Relaxed structures: P-3m1 MgCl2(0001) on Fm-3m Rb2PtCl6(111)

4 cells of MgCl2(0001) on 1 of Rb2PtCl6(111), with [2-1-10] along [10-1]; the film is strained by −3.8% and −3.8% in the plane and +3.9% along its normal. The learned potential PET-MAD placed the film on the substrate, for up to three pairs of terminations. DFT then relaxed up to 6 Å on each side of the interface, with the rest of the substrate held and the rest of the film rigid, and the same atoms of each slab alone.

The interface (56 Cl, 16 Mg, 4 Pt and 8 Rb atoms), relaxed in r2SCAN+rVV10:
84
Lattice="6.9548 0 0 -3.4774 6.0231 0 0 0 57.6" pbc="T T F"
Cl 1.659 0.958 6.9
Cl 5.301 0.956 6.9
Cl 3.479 4.114 6.898
Rb 0.005 4.013 7.003
Pt 0.004 0.002 8.241
Cl 0.001 1.897 9.611
Cl -1.833 5.077 9.61
Cl 1.839 5.073 9.608
Rb 3.481 2.01 9.709
Rb 0 0 12.551
Cl 3.477 0.103 12.624
Cl 1.828 2.96 12.624
Cl 5.127 2.96 12.624
Pt 3.477 2.008 13.971
Cl 1.828 1.055 15.318
Cl 5.127 1.055 15.318
Cl 3.477 3.913 15.318
Rb 0 4.015 15.39
Rb 3.477 2.008 18.23
Cl 0 2.111 18.302
Cl -1.65 4.968 18.302
Cl 1.65 4.968 18.302
Pt 0 4.015 19.649
Cl -1.65 3.063 20.996
Cl 1.65 3.063 20.996
Cl 0 5.92 20.996
Rb 0 0 21.069
Rb 0.056 3.991 23.936
Cl 1.703 0.912 24.003
Cl 5.369 0.912 24.024
Cl 3.527 4.086 23.997
Pt -3.409 5.976 25.373
Cl 0.083 1.858 26.722
Rb 3.546 1.953 26.669
Cl -1.742 5.007 26.687
Cl 1.898 5.009 26.713
Cl 2.143 0.76 29.862
Cl 5.601 0.757 29.874
Cl 0.391 3.765 29.853
Cl 3.871 3.754 29.864
Mg 0.391 1.764 31.275
Mg 3.875 1.757 31.318
Mg -1.338 4.767 31.275
Mg 2.124 4.768 31.275
Cl -1.336 2.766 32.704
Cl 2.128 2.763 32.702
Cl -3.08 5.769 32.681
Cl 0.393 5.764 32.708
Cl 0.517 1.688 35.852
Cl 3.994 1.688 35.852
Cl -1.222 4.699 35.852
Cl 2.256 4.699 35.852
Mg -1.222 2.692 37.271
Mg 2.256 2.692 37.271
Mg -2.96 5.703 37.271
Mg 0.517 5.703 37.271
Cl 2.256 0.684 38.691
Cl 5.733 0.684 38.691
Cl 0.517 3.696 38.691
Cl 3.994 3.696 38.691
Cl 0.517 1.688 41.924
Cl 3.994 1.688 41.924
Cl -1.222 4.699 41.924
Cl 2.256 4.699 41.924
Mg -1.222 2.692 43.343
Mg 2.256 2.692 43.343
Mg -2.96 5.703 43.343
Mg 0.517 5.703 43.343
Cl 2.256 0.684 44.762
Cl 5.733 0.684 44.762
Cl 0.517 3.696 44.762
Cl 3.994 3.696 44.762
Cl 0.513 1.683 47.861
Cl 3.991 1.683 47.861
Cl -1.226 4.694 47.861
Cl 2.252 4.694 47.861
Mg -1.228 2.686 49.276
Mg 2.249 2.686 49.276
Mg -2.967 5.697 49.276
Mg 0.511 5.697 49.276
Cl 2.251 0.677 50.702
Cl 5.728 0.677 50.702
Cl 0.512 3.688 50.702
Cl 3.989 3.688 50.702

The strained slab of P-3m1 MgCl2(0001) alone (32 Cl and 16 Mg atoms), relaxed in r2SCAN+rVV10:
48
Lattice="6.9548 0 0 -3.4774 6.0231 0 0 0 34.56" pbc="T T F"
Cl 2.232 0.689 6.859
Cl 5.71 0.689 6.861
Cl 0.493 3.7 6.861
Cl 3.971 3.701 6.862
Mg 0.493 1.695 8.286
Mg 3.971 1.695 8.287
Mg -1.245 4.707 8.288
Mg 2.232 4.707 8.286
Cl -1.243 2.696 9.706
Cl 2.233 2.696 9.703
Cl -2.983 5.709 9.703
Cl 0.495 5.708 9.703
Cl 0.517 1.688 12.85
Cl 3.994 1.688 12.85
Cl -1.222 4.699 12.85
Cl 2.256 4.699 12.85
Mg -1.222 2.692 14.269
Mg 2.256 2.692 14.269
Mg -2.96 5.703 14.269
Mg 0.517 5.703 14.269
Cl 2.256 0.684 15.689
Cl 5.733 0.684 15.689
Cl 0.517 3.696 15.689
Cl 3.994 3.696 15.689
Cl 0.517 1.688 18.922
Cl 3.994 1.688 18.922
Cl -1.222 4.699 18.922
Cl 2.256 4.699 18.922
Mg -1.222 2.692 20.341
Mg 2.256 2.692 20.341
Mg -2.96 5.703 20.341
Mg 0.517 5.703 20.341
Cl 2.256 0.684 21.76
Cl 5.733 0.684 21.76
Cl 0.517 3.696 21.76
Cl 3.994 3.696 21.76
Cl 0.513 1.683 24.859
Cl 3.991 1.683 24.859
Cl -1.226 4.694 24.859
Cl 2.252 4.694 24.859
Mg -1.228 2.686 26.274
Mg 2.249 2.686 26.274
Mg -2.967 5.697 26.274
Mg 0.511 5.697 26.274
Cl 2.251 0.677 27.7
Cl 5.728 0.677 27.7
Cl 0.512 3.688 27.7
Cl 3.989 3.688 27.7
